Relaxed crystal structures

W4B3 (C2/m), relaxed in r2SCAN:
{"group": "C2/m", "cell": {"a": 11.34, "b": 3.089, "c": 4.681, "beta": 100.93}, "sites": [["W", "4i", 0.1625, 0, 0.8296], ["W", "4i", 0.4243, 0, 0.7003], ["B", "2a", 0, 0, 0], ["B", "4i", 0.2346, 0, 0.3937]]}

TaW2B2 (P4/mbm), relaxed in r2SCAN:
{"group": "P4/mbm", "cell": {"a": 6.1, "c": 3.176}, "sites": [["Ta", "2a", 0, 0, 0], ["W", "4h", 0.1717, 0.6717, 0.5], ["B", "4g", 0.3865, 0.8865, 0]]}

TaW2B3 (Cmcm), relaxed in r2SCAN:
{"group": "Cmcm", "cell": {"a": 3.211, "b": 25.526, "c": 3.112}, "sites": [["W", "4c", 0, 0.0475, 0.25], ["W", "4c", 0, 0.3837, 0.25], ["Ta", "4c", 0, 0.7138, 0.25], ["B", "4c", 0, 0.1444, 0.25], ["B", "4c", 0, 0.4798, 0.25], ["B", "4c", 0, 0.8155, 0.25]]}

HfW2B3 (Cmcm), relaxed in r2SCAN:
{"group": "Cmcm", "cell": {"a": 3.235, "b": 8.641, "c": 9.42}, "sites": [["Hf", "4c", 0, 0.1486, 0.25], ["W", "8f", 0, 0.1441, 0.5821], ["B", "4c", 0, 0.4393, 0.25], ["B", "8f", 0, 0.4406, 0.5802]]}

ZrW2B3 (Cmcm), relaxed in r2SCAN:
{"group": "Cmcm", "cell": {"a": 3.251, "b": 8.706, "c": 9.461}, "sites": [["Zr", "4c", 0, 0.1493, 0.25], ["W", "8f", 0, 0.1432, 0.5816], ["B", "4c", 0, 0.4397, 0.25], ["B", "8f", 0, 0.4417, 0.5794]]}

ScW3B4 (Amm2), relaxed in r2SCAN:
{"group": "Amm2", "cell": {"a": 6.231, "b": 3.204, "c": 8.555}, "sites": [["Sc", "2a", 0, 0, 0.148], ["W", "2b", 0.5, 0, 0.1416], ["W", "4c", 0.2554, 0, 0.8529], ["B", "2a", 0, 0, 0.4382], ["B", "2b", 0.5, 0, 0.4348], ["B", "4c", 0.2518, 0, 0.5551]]}

ScW3B4 (Amm2), relaxed in PBEsol:
{"group": "Amm2", "cell": {"a": 6.208, "b": 3.19, "c": 8.516}, "sites": [["Sc", "2a", 0, 0, 0.148], ["W", "2b", 0.5, 0, 0.1418], ["W", "4c", 0.2548, 0, 0.8528], ["B", "2a", 0, 0, 0.4385], ["B", "2b", 0.5, 0, 0.4345], ["B", "4c", 0.2515, 0, 0.5559]]}

NbWB (Fmmm), relaxed in r2SCAN:
{"group": "Fmmm", "cell": {"a": 7.923, "b": 8.07, "c": 4.845}, "sites": [["Nb", "8g", 0.1712, 0, 0], ["W", "8h", 0, 0.3287, 0], ["B", "8f", 0.25, 0.25, 0.25]]}

NbWB (C2/m), relaxed in r2SCAN:
{"group": "C2/m", "cell": {"a": 7.92, "b": 4.865, "c": 5.654, "beta": 134.71}, "sites": [["Nb", "4i", 0.1825, 0, 0.0238], ["W", "4i", 0.3379, 0, 0.6596], ["B", "4h", 0, 0.203, 0.5]]}

ScW2B3 (Cmcm), relaxed in r2SCAN:
{"group": "Cmcm", "cell": {"a": 3.22, "b": 8.617, "c": 9.342}, "sites": [["Sc", "4c", 0, 0.1514, 0.25], ["W", "8f", 0, 0.1433, 0.5814], ["B", "4c", 0, 0.4421, 0.25], ["B", "8f", 0, 0.4402, 0.5816]]}

HfW2B3 (Pnma), relaxed in r2SCAN:
{"group": "Pnma", "cell": {"a": 6.03, "b": 9.456, "c": 4.625}, "sites": [["Hf", "4c", 0.1727, 0.25, 0.1184], ["W", "8d", 0.1755, 0.5821, 0.1244], ["B", "4c", 0.0346, 0.25, 0.6063], ["B", "8d", 0.0325, 0.5805, 0.6013]]}

Sc2W5B7 (Cmcm), relaxed in r2SCAN:
{"group": "Cmcm", "cell": {"a": 3.212, "b": 8.574, "c": 21.81}, "sites": [["Sc", "8f", 0, 0.1505, 0.3922], ["W", "4c", 0, 0.1437, 0.25], ["W", "8f", 0, 0.1445, 0.5352], ["W", "8f", 0, 0.1449, 0.6802], ["B", "4c", 0, 0.4365, 0.25], ["B", "8f", 0, 0.4407, 0.3928], ["B", "8f", 0, 0.4395, 0.5347], ["B", "8f", 0, 0.4433, 0.6789]]}

Sc2W5B7 (Cmcm), relaxed in r2SCAN:
{"group": "Cmcm", "cell": {"a": 3.265, "b": 59.45, "c": 3.117}, "sites": [["Sc", "4c", 0, 0.0231, 0.25], ["Sc", "4c", 0, 0.3611, 0.25], ["W", "4c", 0, 0.9332, 0.25], ["W", "4c", 0, 0.5954, 0.25], ["W", "4c", 0, 0.6827, 0.25], ["W", "4c", 0, 0.789, 0.25], ["W", "4c", 0, 0.7366, 0.25], ["B", "4c", 0, 0.4924, 0.25], ["B", "4c", 0, 0.4617, 0.25], ["B", "4c", 0, 0.5544, 0.25], ["B", "4c", 0, 0.8925, 0.25], ["B", "4c", 0, 0.1235, 0.25], ["B", "4c", 0, 0.1544, 0.25], ["B", "4c", 0, 0.8297, 0.25]]}
